Relaxed point defects in OTl2 (P-3m1)

Each is one defect in a periodic cell, named by the atoms that it adds and removes. Nearby atoms may have rearranged, and its site needn't be the most stable one. Unless it was free, the lattice is the bulk crystal's, which may come from another functional.

One O vacancy (O17Tl36, charge +2), relaxed in r2SCAN+rVV10:
53
Lattice="10.5204 0 0 5.2602 9.1109 0 0 0 12.8295" pbc="T T T"
O 5.259 3.044 0.049
O 7.005 6.097 0.004
O 12.301 9.102 0.018
O 14.037 6.126 0.052
Tl 3.504 2.025 1.533
Tl 10.524 2.113 1.527
Tl 12.259 5.047 1.462
Tl 8.776 5.064 1.479
Tl 7.072 8.074 1.509
Tl 10.511 8.071 1.45
Tl 13.992 8.093 1.53
Tl 7.011 2.044 1.559
Tl 5.268 5.056 1.561
Tl 1.753 1.015 4.916
Tl 5.257 1.008 4.915
Tl 8.765 1.021 4.905
Tl 3.512 4.034 4.914
Tl 6.999 4.039 4.921
Tl 10.521 4.039 4.898
Tl 5.268 7.094 4.905
Tl 8.759 7.09 4.886
Tl 12.293 7.095 4.88
O 0 0 6.409
O 3.486 0.002 6.407
O 8.78 3.027 6.419
O 12.257 3.02 6.43
O 3.523 6.091 6.385
O 7.002 6.083 6.395
O 10.53 6.092 6.353
O 12.296 9.107 6.408
O 5.251 3.018 6.471
Tl 3.486 2.014 7.937
Tl 7.026 2.02 7.93
Tl 10.513 2.016 7.912
Tl 5.26 5.073 7.917
Tl 8.779 5.07 7.9
Tl 12.271 5.075 7.907
Tl 7.016 8.089 7.91
Tl 10.524 8.104 7.906
Tl 14.028 8.096 7.901
Tl 1.792 1.013 11.284
Tl 8.714 1.033 11.301
Tl 7.008 4.042 11.337
Tl 10.519 4.051 11.253
Tl 5.262 6.996 11.289
Tl 8.777 7.062 11.256
Tl 12.282 7.081 11.283
Tl 5.273 1.035 11.36
Tl 3.527 4.06 11.351
O 3.483 0.004 12.79
O 1.75 2.982 12.761
O 8.782 3.008 12.805
O 10.526 6.06 12.766

One O vacancy (O17Tl36, charge +1, atomic moments summing to 0.4 μB), relaxed in r2SCAN+rVV10:
53
Lattice="10.5204 0 0 5.2602 9.1109 0 0 0 12.8295" pbc="T T T"
O 7.031 6.047 0.004
O 8.71 9.1 0.043
Tl 3.484 2.028 1.538
Tl 7.007 2.033 1.502
Tl 10.484 2.057 1.482
Tl 5.27 5.02 1.513
Tl 8.803 5.075 1.514
Tl 12.278 5.067 1.492
Tl 7.008 8.041 1.492
Tl 10.54 8.115 1.483
Tl 13.989 8.067 1.509
Tl 1.753 1 4.893
Tl 5.257 1.025 4.92
Tl 8.765 1.008 4.897
Tl 7.007 4.048 4.918
Tl 10.523 4.033 4.883
Tl 3.516 4.05 4.92
Tl 5.254 7.084 4.911
Tl 8.758 7.094 4.892
Tl 12.277 7.09 4.9
O 3.497 0.002 6.408
O 1.753 3.013 6.392
O 8.776 3.024 6.403
O 7.006 6.086 6.411
O 10.516 6.061 6.353
O 14.031 6.097 6.42
O 5.261 9.11 6.408
O 12.285 9.109 6.407
O 5.265 3.047 6.464
Tl 3.503 2.019 7.92
Tl 7.026 2.014 7.925
Tl 10.528 2.026 7.902
Tl 5.26 5.076 7.935
Tl 8.774 5.061 7.899
Tl 12.268 5.06 7.892
Tl 7.018 8.101 7.918
Tl 10.525 8.084 7.895
Tl 14.028 8.109 7.923
Tl 1.797 1.041 11.309
Tl 5.246 0.993 11.334
Tl 8.777 1.066 11.325
Tl 3.506 4.039 11.326
Tl 6.98 4.031 11.302
Tl 10.514 4.087 11.299
Tl 5.3 7.05 11.332
Tl 8.778 7.074 11.311
Tl 12.3 7.078 11.276
O 7.075 0.006 12.771
O 5.241 3.003 12.823
O 12.235 3.005 12.827
O 8.755 3.06 12.808
O 3.549 6.103 12.815
O 10.543 6.103 12.82

One Tl vacancy (O18Tl35, charge -1), loosely relaxed in r2SCAN+rVV10:
53
Lattice="10.5204 0 0 5.2602 9.1109 0 0 0 12.8295" pbc="T T T"
O 5.268 3.018 0.021
O 14.026 6.083 0.024
O 8.774 9.107 0.021
Tl 3.428 2.062 1.48
Tl 7.103 2.05 1.478
Tl 8.792 4.978 1.476
Tl 12.266 4.981 1.477
Tl 5.273 5.063 1.464
Tl 10.527 8.098 1.517
Tl 6.95 8.163 1.484
Tl 14.093 8.162 1.481
Tl 1.747 1.012 4.888
Tl 5.257 1.012 4.881
Tl 8.775 1.018 4.884
Tl 3.506 4.046 4.908
Tl 7.016 4.046 4.913
Tl 10.519 4.032 4.893
Tl 5.259 7.082 4.91
Tl 8.761 7.077 4.886
Tl 12.275 7.075 4.881
O 3.5 0.004 6.388
O 7.024 0.003 6.376
O 1.759 3.033 6.421
O 5.264 3.018 6.404
O 8.769 3.034 6.431
O 7.024 6.081 6.415
O 10.519 6.058 6.392
O 14.014 6.084 6.414
O 5.261 9.106 6.418
Tl 3.512 2.02 7.928
Tl 7.016 2.016 7.928
Tl 10.525 2.024 7.944
Tl 5.259 5.063 7.926
Tl 8.772 5.063 7.935
Tl 12.272 5.063 7.931
Tl 7.022 8.103 7.932
Tl 10.525 8.098 7.899
Tl 14.024 8.107 7.927
Tl 3.555 4.077 11.27
Tl 6.988 4.074 11.279
Tl 5.271 7.051 11.281
Tl 8.768 7.089 11.348
Tl 12.291 7.073 11.349
Tl 1.702 1.044 11.414
Tl 5.257 1.02 11.355
Tl 8.814 1.041 11.405
Tl 10.521 3.981 11.411
O 1.903 3.123 12.72
O 8.631 3.119 12.736
O 5.261 8.962 12.736
O 7.025 6.083 12.827
O 10.523 6.074 12.825
O 12.266 9.102 12.828

One interstitial O atom (O19Tl36, charge -2), relaxed in r2SCAN+rVV10:
55
Lattice="10.5204 0 0 5.2602 9.1109 0 0 0 12.8295" pbc="T T T"
O 5.261 3.022 0.035
O 15.775 9.105 0.159
Tl 3.494 2.021 1.416
Tl 7.008 1.992 1.433
Tl 5.264 5.05 1.439
Tl 12.305 5.05 1.469
Tl 8.752 5.052 1.475
Tl 10.532 8.121 1.471
Tl 14.029 8.109 1.642
Tl 10.547 2.028 1.667
Tl 7.016 8.106 1.658
O 10.521 0.013 3.205
Tl 5.241 7.092 4.743
Tl 1.763 1.001 4.768
Tl 8.767 1.004 4.751
Tl 5.257 0.99 4.944
Tl 3.483 4.062 4.94
Tl 7.033 4.059 4.932
Tl 10.522 4.06 4.963
Tl 8.778 7.123 4.977
Tl 12.294 7.097 4.993
O 0.013 0.008 6.249
O 5.262 3.049 6.428
O 10.528 6.088 6.364
O 8.823 3.162 6.495
O 12.217 3.153 6.48
O 7.145 6.07 6.466
O 13.912 6.058 6.55
O 12.199 9.032 6.521
O 8.87 9.025 6.571
Tl 3.484 2.034 7.907
Tl 7.053 2.026 7.896
Tl 10.527 1.985 7.879
Tl 5.281 5.102 7.899
Tl 6.983 8.109 7.891
Tl 14.069 8.126 7.905
Tl 8.805 5.088 7.981
Tl 12.234 5.066 8.007
Tl 10.544 8.064 8.022
Tl 5.241 1.041 11.227
Tl 3.553 4.044 11.224
Tl 6.982 4.022 11.249
Tl 1.721 0.985 11.332
Tl 8.804 1.001 11.347
Tl 10.507 4.01 11.342
Tl 8.737 7.088 11.343
Tl 12.3 7.08 11.331
Tl 5.261 7.126 11.353
O 3.583 0.076 12.734
O 6.922 0.086 12.681
O 1.879 3.053 12.682
O 6.965 5.948 12.735
O 3.569 5.955 12.748
O 8.64 3.041 12.766
O 10.525 6.062 12.813

One interstitial O atom (O19Tl36, charge -1, atomic moments summing to 0.9 μB), relaxed in r2SCAN+rVV10:
55
Lattice="10.5204 0 0 5.2602 9.1109 0 0 0 12.8295" pbc="T T T"
O 3.563 6.11 0.043
O 0.049 0.031 0.132
O 5.262 3.028 0.058
Tl 3.513 2.019 1.458
Tl 7.042 2.033 1.481
Tl 5.3 5.074 1.49
Tl 8.763 5.063 1.473
Tl 12.313 5.089 1.515
Tl 10.56 8.113 1.492
Tl 10.569 2.107 1.628
Tl 7.106 8.1 1.617
Tl 14.12 8.173 1.565
O 0.005 0 3.206
Tl 1.669 0.938 4.846
Tl 8.682 1.011 4.79
Tl 5.215 7.004 4.784
Tl 5.226 1 4.911
Tl 3.475 4.025 4.895
Tl 7.026 4.049 4.929
Tl 10.488 4.036 4.914
Tl 8.746 7.08 4.926
Tl 12.277 7.095 4.95
O 10.526 6.084 6.348
O 15.738 9.081 6.278
O 5.25 3.036 6.429
O 12.224 3.002 6.368
O 8.814 3.138 6.499
O 13.888 6.015 6.528
O 7.119 6.058 6.475
O 12.155 9.022 6.537
O 8.747 9.089 6.45
Tl 3.471 2.027 7.909
Tl 7.025 2.023 7.925
Tl 10.503 1.975 7.9
Tl 12.202 5.032 7.944
Tl 5.256 5.072 7.919
Tl 6.961 8.083 7.912
Tl 14.022 8.092 7.908
Tl 8.793 5.073 7.979
Tl 10.464 8.069 7.965
Tl 1.762 1.018 11.334
Tl 5.322 1.042 11.274
Tl 8.826 1.028 11.327
Tl 6.993 4.037 11.256
Tl 10.533 4.04 11.319
Tl 3.582 4.08 11.299
Tl 5.283 7.136 11.341
Tl 8.764 7.09 11.313
Tl 12.317 7.086 11.333
O 3.631 0.09 12.701
O 1.897 3.095 12.715
O 6.975 5.973 12.733
O 7.04 0.025 12.787
O 8.668 3.054 12.756
O 10.538 6.076 12.807

One interstitial Tl atom (O18Tl37, charge +3), relaxed in r2SCAN+rVV10:
55
Lattice="10.5204 0 0 5.2602 9.1109 0 0 0 12.8295" pbc="T T T"
Tl 7.064 1.933 1.124
Tl 10.698 1.921 1.139
Tl 8.866 5.045 1.099
Tl 3.601 1.98 1.441
Tl 7.121 8.052 1.421
Tl 10.595 8.056 1.437
Tl 14.131 8.08 1.449
Tl 5.368 5.018 1.45
Tl 12.346 5.007 1.463
Tl 8.859 2.995 3.169
Tl 1.771 0.982 4.882
Tl 5.317 0.995 4.865
Tl 3.543 4.019 4.89
Tl 8.788 7.034 4.878
Tl 5.275 7.059 4.91
Tl 12.329 7.05 4.896
Tl 8.792 0.955 5.235
Tl 6.964 4.077 5.168
Tl 10.6 4.075 5.224
O 8.808 9.066 6.333
O 12.265 3.037 6.433
O 3.537 6.041 6.401
O 5.327 3.015 6.453
O 7.011 6.015 6.478
O 10.601 5.989 6.498
O 12.381 9.104 6.457
O 15.741 9.11 6.452
O 8.83 3.02 6.642
Tl 3.546 1.972 7.891
Tl 7.061 8.09 7.907
Tl 10.564 8.074 7.885
Tl 5.235 5.045 8.012
Tl 12.394 5.044 8.024
Tl 8.785 5.102 8.048
Tl 14.07 7.983 8.016
Tl 7.008 1.995 8.063
Tl 10.611 1.974 8.068
Tl 8.866 0.901 11.115
Tl 1.908 0.952 11.137
Tl 5.268 0.959 11.146
Tl 7.049 4.025 11.096
Tl 10.645 4.01 11.091
Tl 8.851 7.131 11.144
Tl 5.341 7.018 11.248
Tl 3.594 4.027 11.269
Tl 12.358 7.04 11.277
O 8.835 2.982 12.516
O 7.055 0.011 12.666
O 1.804 2.984 12.684
O 5.394 2.965 12.729
O 7.181 6.004 12.702
O 10.539 6.004 12.689
O 5.383 9.101 12.662
O 3.592 6.048 12.82
O 8.864 9.069 12.761

One interstitial Tl atom (O18Tl37, charge +1), relaxed in r2SCAN+rVV10:
55
Lattice="10.5204 0 0 5.2602 9.1109 0 0 0 12.8295" pbc="T T T"
Tl 10.498 2.212 1.245
Tl 7.172 8.001 1.235
Tl 13.89 7.99 1.217
Tl 5.246 5.067 1.444
Tl 8.78 5.077 1.434
Tl 10.53 8.11 1.448
Tl 3.512 2.015 1.486
Tl 7.024 2.027 1.466
Tl 12.285 5.095 1.455
Tl 15.778 9.11 3.208
Tl 8.765 7.086 4.944
Tl 12.278 7.097 4.929
Tl 5.257 1 4.958
Tl 3.498 4.018 4.953
Tl 7.011 4.036 4.975
Tl 10.54 4.044 4.969
Tl 1.895 1.121 5.184
Tl 8.611 1.117 5.175
Tl 5.292 6.895 5.165
O 10.528 6.069 6.425
O 6.995 0.004 6.549
O 5.27 3.032 6.482
O 3.507 6.035 6.479
O 5.26 9.101 6.454
O 8.784 9.098 6.514
O 1.758 3.042 6.618
O 8.781 3.058 6.551
O 7.028 6.063 6.58
Tl 8.804 5.078 7.995
Tl 12.269 5.104 7.986
Tl 7.019 8.12 8.029
Tl 10.517 8.079 7.98
Tl 14.034 8.086 7.998
Tl 3.557 2.038 8.077
Tl 6.983 2.048 8.077
Tl 10.515 2.019 8.056
Tl 5.251 5.012 8.059
Tl 1.757 1.029 11.236
Tl 8.768 0.992 11.207
Tl 3.518 4.008 11.25
Tl 6.986 4.036 11.245
Tl 10.538 4.097 11.18
Tl 5.273 7.089 11.182
Tl 8.801 7.065 11.163
Tl 12.231 7.074 11.159
Tl 5.27 1.032 11.253
O 3.508 6.069 12.621
O 7.002 0.015 12.723
O 8.76 3.048 12.662
O 7.007 6.054 12.695
O 10.517 6.079 12.747
O 8.793 9.11 12.691
O 0.006 0.011 12.774
O 5.26 3.042 12.81
O 12.282 3.077 12.765

One interstitial Tl atom (O18Tl37, charge +2, atomic moments summing to 0.8 μB), relaxed in r2SCAN+rVV10:
55
Lattice="10.5204 0 0 5.2602 9.1109 0 0 0 12.8295" pbc="T T T"
O 5.262 3.056 0.004
Tl 10.519 2.126 1.183
Tl 7.137 8.031 1.2
Tl 13.946 8.027 1.18
Tl 8.795 5.072 1.444
Tl 3.505 2.02 1.495
Tl 7.03 2.033 1.477
Tl 5.267 5.086 1.467
Tl 12.276 5.092 1.46
Tl 10.529 8.108 1.462
Tl 0.002 0 3.205
Tl 5.259 1.004 4.946
Tl 3.511 4.021 4.949
Tl 10.523 4.025 4.943
Tl 8.757 7.08 4.933
Tl 12.282 7.092 4.918
Tl 6.995 4.04 4.963
Tl 1.84 1.083 5.228
Tl 8.649 1.081 5.209
Tl 5.268 6.985 5.226
O 10.524 6.056 6.404
O 3.496 0.003 6.492
O 7.018 0.003 6.53
O 5.261 3.029 6.473
O 8.747 3.03 6.532
O 3.541 6.059 6.483
O 6.978 6.078 6.532
O 1.778 3.009 6.583
O 5.267 9.109 6.591
Tl 12.274 5.08 7.95
Tl 8.783 5.078 7.966
Tl 10.517 8.073 7.95
Tl 3.574 2.03 8.069
Tl 6.964 2.043 8.069
Tl 10.504 2.058 8.074
Tl 5.255 4.99 8.061
Tl 7.043 8.096 8.073
Tl 14.003 8.082 8.06
Tl 1.784 1.03 11.179
Tl 8.743 1.016 11.165
Tl 10.532 4.12 11.176
Tl 5.283 7.054 11.164
Tl 8.822 7.07 11.168
Tl 12.215 7.082 11.167
Tl 5.27 1.038 11.286
Tl 3.513 4.03 11.288
Tl 7.003 4.033 11.271
O 10.519 0.003 12.646
O 8.809 3.034 12.706
O 7.04 6.082 12.707
O 14.01 6.102 12.654
O 8.769 9.109 12.71
O 12.291 9.11 12.746
O 12.247 3.053 12.758
O 10.527 6.083 12.76

O in place of one Tl atom (O19Tl35, charge +1), loosely relaxed in r2SCAN+rVV10:
54
Lattice="10.5204 0 0 5.2602 9.1109 0 0 0 12.8295" pbc="T T T"
O 3.513 0.023 0.014
O 5.283 3.068 0.045
O 7.008 6.112 0.05
O 14.048 6.144 0.103
O 10.673 0.918 0.239
O 5.177 8.636 0.5
Tl 12.215 4.89 1.419
Tl 10.519 8.085 1.442
Tl 3.385 2.078 1.475
Tl 7.141 2.09 1.468
Tl 8.844 4.944 1.457
Tl 5.279 5.063 1.513
Tl 7.204 8.018 1.719
Tl 13.75 8.019 1.69
Tl 1.726 1.029 4.912
Tl 5.23 1.011 4.885
Tl 8.754 1.027 4.901
Tl 3.463 4.028 4.906
Tl 7.007 4.018 4.907
Tl 10.507 4.038 4.936
Tl 5.256 7.094 4.908
Tl 8.784 7.065 4.916
Tl 12.234 7.058 4.926
O 6.996 0.003 6.346
O 14.004 6.099 6.346
O 3.487 0.011 6.387
O 10.499 0.009 6.429
O 5.238 3.024 6.412
O 6.997 6.078 6.362
O 8.762 3.025 6.485
O 12.246 3.004 6.505
O 10.512 6.057 6.51
Tl 3.505 2.01 7.935
Tl 6.984 2.005 7.937
Tl 10.495 2.007 7.946
Tl 5.226 5.082 7.894
Tl 8.72 5.069 7.93
Tl 7.013 8.097 7.925
Tl 10.513 8.123 7.936
Tl 13.996 8.097 7.92
Tl 12.282 5.067 7.959
Tl 3.666 4.162 11.224
Tl 6.962 4.189 11.229
Tl 10.531 4.064 11.255
Tl 8.749 7.108 11.311
Tl 12.335 7.111 11.31
Tl 1.84 1.086 11.363
Tl 5.306 1.079 11.385
Tl 8.82 1.122 11.376
Tl 5.277 7.14 11.399
O 1.956 3.199 12.483
O 8.594 3.219 12.581
O 7.055 0.026 12.828
O 10.539 6.112 12.77

O in place of one Tl atom (O19Tl35, charge -1), loosely relaxed in r2SCAN+rVV10:
54
Lattice="10.5204 0 0 5.2602 9.1109 0 0 0 12.8295" pbc="T T T"
O 3.539 6.044 0.032
O 7.04 0.101 0.07
O 5.399 2.911 0.111
Tl 7.122 2.009 1.233
Tl 7.021 8.126 1.443
Tl 3.425 1.998 1.494
Tl 8.854 5.009 1.49
Tl 12.315 4.956 1.5
Tl 5.323 5.062 1.481
Tl 10.536 8.043 1.52
Tl 14.169 8.122 1.492
O 7.082 2.061 3.322
Tl 8.945 1.04 4.646
Tl 5.265 1.008 4.662
Tl 7.093 4.169 4.693
Tl 12.334 7.112 4.838
Tl 3.555 4.071 4.85
Tl 10.585 4.08 4.869
Tl 1.839 1.002 5.006
Tl 8.8 7.15 5.001
Tl 5.39 7.162 4.994
O 7.135 0.065 6.161
O 5.362 3.058 6.176
O 8.811 3.061 6.259
O 3.566 6.12 6.338
O 1.822 3.112 6.428
O 10.605 6.102 6.42
O 7.097 6.261 6.639
O 5.464 9.086 6.642
O 8.755 9.097 6.634
Tl 7.078 2.046 7.655
Tl 5.334 5.063 7.849
Tl 3.63 2.079 7.88
Tl 10.55 2.075 7.889
Tl 8.828 5.057 7.89
Tl 12.356 5.118 7.909
Tl 10.639 8.172 7.875
Tl 14.076 8.167 7.851
Tl 7.112 8.146 8.165
Tl 3.635 4.063 11.236
Tl 7.06 4.053 11.205
Tl 5.326 6.996 11.232
Tl 1.76 0.997 11.332
Tl 5.265 0.977 11.274
Tl 8.89 0.967 11.296
Tl 8.838 7.025 11.28
Tl 12.372 7.047 11.336
Tl 10.568 3.921 11.4
O 1.98 3.118 12.67
O 5.307 8.922 12.694
O 8.633 3.008 12.826
O 7.09 6.021 12.785
O 10.629 6.032 12.764
O 8.824 9.059 12.776

O in place of one Tl atom (O19Tl35, charge -3), loosely relaxed in r2SCAN+rVV10:
54
Lattice="10.5204 0 0 5.2602 9.1109 0 0 0 12.8295" pbc="T T T"
Tl 7.073 2.156 1.446
Tl 5.273 5.17 1.388
Tl 3.462 2.203 1.466
Tl 8.712 5.144 1.459
Tl 12.26 5.128 1.479
Tl 10.465 8.243 1.517
Tl 14.051 8.278 1.548
Tl 6.782 8.469 1.716
O 10.636 0.812 3.188
Tl 8.781 1.008 4.485
Tl 1.872 0.989 4.641
Tl 7.018 4.002 4.848
Tl 10.531 4.027 4.756
Tl 5.273 7.075 4.842
Tl 3.507 4.022 4.872
Tl 5.291 0.913 4.957
Tl 8.805 7.116 4.956
Tl 12.317 7.098 4.978
O 5.316 9.073 6.224
O 8.821 3.08 6.301
O 12.218 3.059 6.294
O 10.552 5.993 6.341
O 5.257 2.979 6.388
O 7.085 6.047 6.382
O 3.49 6.03 6.494
O 12.16 8.915 6.641
O 8.978 8.915 6.716
Tl 10.532 1.942 7.711
Tl 7.087 1.96 7.831
Tl 3.491 1.959 7.867
Tl 5.297 5.031 7.905
Tl 8.814 4.998 7.874
Tl 12.256 4.986 7.908
Tl 7.016 8.071 7.897
Tl 14.084 8.1 7.906
Tl 10.574 7.918 8.122
Tl 3.52 4.143 11.195
Tl 6.995 4.097 11.151
Tl 5.239 1.106 11.269
Tl 5.258 7.145 11.26
Tl 12.28 7.175 11.342
Tl 1.674 1.134 11.424
Tl 8.807 1.123 11.375
Tl 10.498 4.086 11.402
Tl 8.687 7.219 11.378
O 5.259 3.096 12.743
O 1.885 3.236 12.743
O 8.618 3.216 12.75
O 6.976 5.985 12.662
O 6.958 0.137 12.782
O 3.534 0.209 12.823
O 3.516 6.077 12.766
O 10.485 6.197 12.817
O 5.217 9.034 12.777

O in place of one Tl atom (O19Tl35, charge -2, atomic moments summing to 0.8 μB), relaxed in r2SCAN+rVV10:
54
Lattice="10.5204 0 0 5.2602 9.1109 0 0 0 12.8295" pbc="T T T"
O 5.326 2.973 0.023
O 3.547 6.052 0.044
Tl 7.174 2.019 1.26
Tl 5.34 5.047 1.445
Tl 7.023 8.123 1.443
Tl 3.471 2.016 1.48
Tl 8.853 4.986 1.456
Tl 12.323 4.962 1.496
Tl 10.562 8.066 1.5
Tl 14.154 8.142 1.467
O 7.07 2.082 3.51
Tl 5.258 1.005 4.643
Tl 8.92 1.039 4.628
Tl 7.091 4.165 4.684
Tl 3.562 4.054 4.841
Tl 12.325 7.106 4.829
Tl 10.557 4.053 4.871
Tl 1.825 0.975 5.016
Tl 8.782 7.145 5.003
Tl 5.405 7.17 5
O 7.13 0.041 6.17
O 5.347 3.059 6.205
O 8.812 3.058 6.319
O 3.579 6.119 6.303
O 1.813 3.088 6.405
O 10.588 6.082 6.392
O 7.095 6.274 6.701
O 5.472 9.066 6.715
O 8.741 9.081 6.678
Tl 7.067 2.028 7.65
Tl 3.62 2.075 7.89
Tl 10.556 2.071 7.915
Tl 5.324 5.062 7.86
Tl 8.831 5.06 7.911
Tl 12.358 5.108 7.889
Tl 10.632 8.15 7.88
Tl 14.066 8.146 7.864
Tl 7.115 8.147 8.216
Tl 3.615 4.063 11.237
Tl 7.053 4.051 11.177
Tl 5.313 7.005 11.228
Tl 5.286 0.987 11.278
Tl 8.88 0.981 11.286
Tl 10.616 3.979 11.348
Tl 8.846 7.042 11.29
Tl 12.361 7.03 11.328
Tl 1.753 1.029 11.353
O 1.974 3.116 12.713
O 8.74 3.095 12.669
O 7.088 6.041 12.747
O 5.315 8.931 12.692
O 10.613 6.042 12.818
O 8.817 9.073 12.774
O 12.302 9.075 12.804

Tl in place of one O atom (O17Tl37, charge +1), relaxed in r2SCAN+rVV10:
54
Lattice="10.5204 0 0 5.2602 9.1109 0 0 0 12.8295" pbc="T T T"
O 5.221 3.001 0.144
O 8.705 3.046 0.065
O 6.987 6.017 0.061
O 3.546 6.089 0.07
O 12.335 9.093 0.09
O 10.524 6.098 0.197
O 8.678 9.068 0.207
O 12.23 3.074 0.328
Tl 6.99 2.046 1.648
Tl 5.239 5.035 1.59
Tl 14.011 8.094 1.613
Tl 3.516 2.031 1.744
Tl 8.78 5.033 1.67
Tl 12.288 5.133 1.651
Tl 7.066 7.929 1.747
Tl 10.547 8.131 1.664
Tl 10.36 2.157 1.824
Tl 1.655 1 4.764
Tl 6.977 3.996 4.844
Tl 3.441 4.131 4.8
Tl 5.104 7.041 4.788
Tl 8.732 7.09 4.789
Tl 5.218 1.013 4.853
Tl 8.659 1.004 4.894
Tl 10.431 4.054 4.858
Tl 12.208 7.101 4.903
O 6.946 6.064 6.199
O 3.394 0.018 6.31
O 12.213 3.029 6.26
O 10.426 6.076 6.348
O 15.697 9.107 6.271
O 6.924 0.012 6.431
O 8.739 3.025 6.418
O 5.211 3.118 6.368
O 13.938 6.106 6.462
Tl 3.465 2.187 7.622
Tl 6.837 7.979 7.596
Tl 6.959 2.024 7.943
Tl 10.487 1.996 7.865
Tl 8.675 5.047 7.876
Tl 5.209 5.093 7.928
Tl 12.186 5.063 7.913
Tl 10.451 8.05 7.859
Tl 13.963 8.135 7.946
Tl 2.932 0.314 9.803
Tl 8.667 1.1 11.341
Tl 3.405 3.936 11.45
Tl 6.938 4.023 11.365
Tl 10.519 4.031 11.44
Tl 5.252 7.005 11.374
Tl 12.288 7.069 11.373
Tl 8.81 6.942 11.548
Tl 5.302 1.025 11.582
Tl 1.324 0.945 12.13

Tl in place of one O atom (O17Tl37, charge +3), loosely relaxed in r2SCAN+rVV10:
54
Lattice="10.5204 0 0 5.2602 9.1109 0 0 0 12.8295" pbc="T T T"
O 7.062 0.146 0.005
O 5.256 3.138 0.033
O 12.24 3.069 0.037
O 3.46 0.108 0.138
O 8.756 3.145 0.112
O 6.953 6.237 0.267
O 14.069 6.252 0.258
Tl 10.517 2.069 1.472
Tl 10.547 8.194 1.464
Tl 3.512 2.138 1.572
Tl 6.983 2.124 1.584
Tl 8.814 5.146 1.609
Tl 12.216 5.119 1.562
Tl 5.26 5.083 1.724
Tl 7.329 8.164 1.95
Tl 13.672 8.197 1.988
Tl 3.405 4.013 4.767
Tl 7.096 3.98 4.766
Tl 5.228 7.082 4.803
Tl 5.268 0.944 4.902
Tl 1.737 1.024 4.868
Tl 8.764 1.013 4.931
Tl 10.51 3.998 4.875
Tl 8.804 7.045 4.877
Tl 12.25 7.06 4.932
O 5.235 3.025 6.269
O 6.975 6.045 6.255
O 10.519 6.013 6.332
O 1.73 2.996 6.377
O 8.781 2.998 6.431
O 3.526 6.032 6.361
O 5.277 9.063 6.355
O 8.723 9.063 6.427
O 12.322 9.05 6.499
Tl 5.272 4.902 7.534
Tl 7.048 8.073 7.72
Tl 14.037 8.075 7.835
Tl 3.487 2.003 7.896
Tl 7.03 2.003 7.93
Tl 10.534 1.992 7.92
Tl 8.767 5.028 7.89
Tl 12.277 5.016 7.906
Tl 10.516 8.033 7.982
Tl 5.472 6.575 9.878
Tl 1.91 1.201 11.261
Tl 8.647 1.236 11.292
Tl 10.51 4.197 11.314
Tl 5.249 1.125 11.372
Tl 8.695 7.208 11.433
Tl 12.336 7.2 11.378
Tl 6.99 4.234 11.521
Tl 3.525 4.263 11.482
Tl 5.22 7.786 12.488
O 10.506 6.208 12.82

Tl in place of one O atom (O17Tl37, charge +2, atomic moments summing to 0.4 μB), loosely relaxed in r2SCAN+rVV10:
54
Lattice="10.5204 0 0 5.2602 9.1109 0 0 0 12.8295" pbc="T T T"
O 8.7 2.986 0.037
O 6.972 6.017 0.008
O 5.227 2.97 0.104
O 10.457 6.064 0.103
O 12.215 3.021 0.325
O 8.632 9.096 0.261
Tl 5.224 5.012 1.528
Tl 14.013 8.061 1.495
Tl 6.983 1.99 1.58
Tl 8.744 5.02 1.555
Tl 12.276 5.132 1.581
Tl 10.551 8.081 1.602
Tl 3.54 2.035 1.768
Tl 7.12 7.797 1.868
Tl 10.297 2.268 1.973
Tl 1.673 1.001 4.782
Tl 5.28 1.003 4.82
Tl 3.455 4.153 4.785
Tl 5.14 7.072 4.829
Tl 8.792 7.085 4.841
Tl 8.695 1.032 4.942
Tl 7.019 4.038 4.868
Tl 10.465 4.089 4.919
Tl 12.247 7.128 4.921
O 3.424 0.032 6.278
O 10.473 0.005 6.337
O 12.251 3.023 6.273
O 5.225 3.113 6.33
O 6.974 6.101 6.268
O 10.487 6.093 6.394
O 13.975 6.107 6.449
O 6.968 0.032 6.464
O 8.779 3.038 6.492
Tl 3.535 2.143 7.581
Tl 6.93 8.017 7.639
Tl 10.533 2.028 7.869
Tl 5.228 5.099 7.913
Tl 8.723 5.084 7.938
Tl 12.234 5.073 7.92
Tl 10.458 8.119 7.91
Tl 6.978 2.045 7.954
Tl 13.998 8.13 7.952
Tl 2.53 0.659 9.898
Tl 8.623 1.075 11.253
Tl 5.256 6.926 11.266
Tl 12.238 7.026 11.3
Tl 3.379 3.88 11.447
Tl 6.943 3.997 11.351
Tl 10.506 3.976 11.422
Tl 5.208 0.973 11.535
Tl 8.76 7.034 11.459
Tl 1.17 0.811 12.492
O 3.534 6.065 12.784
O 12.312 9.06 12.824
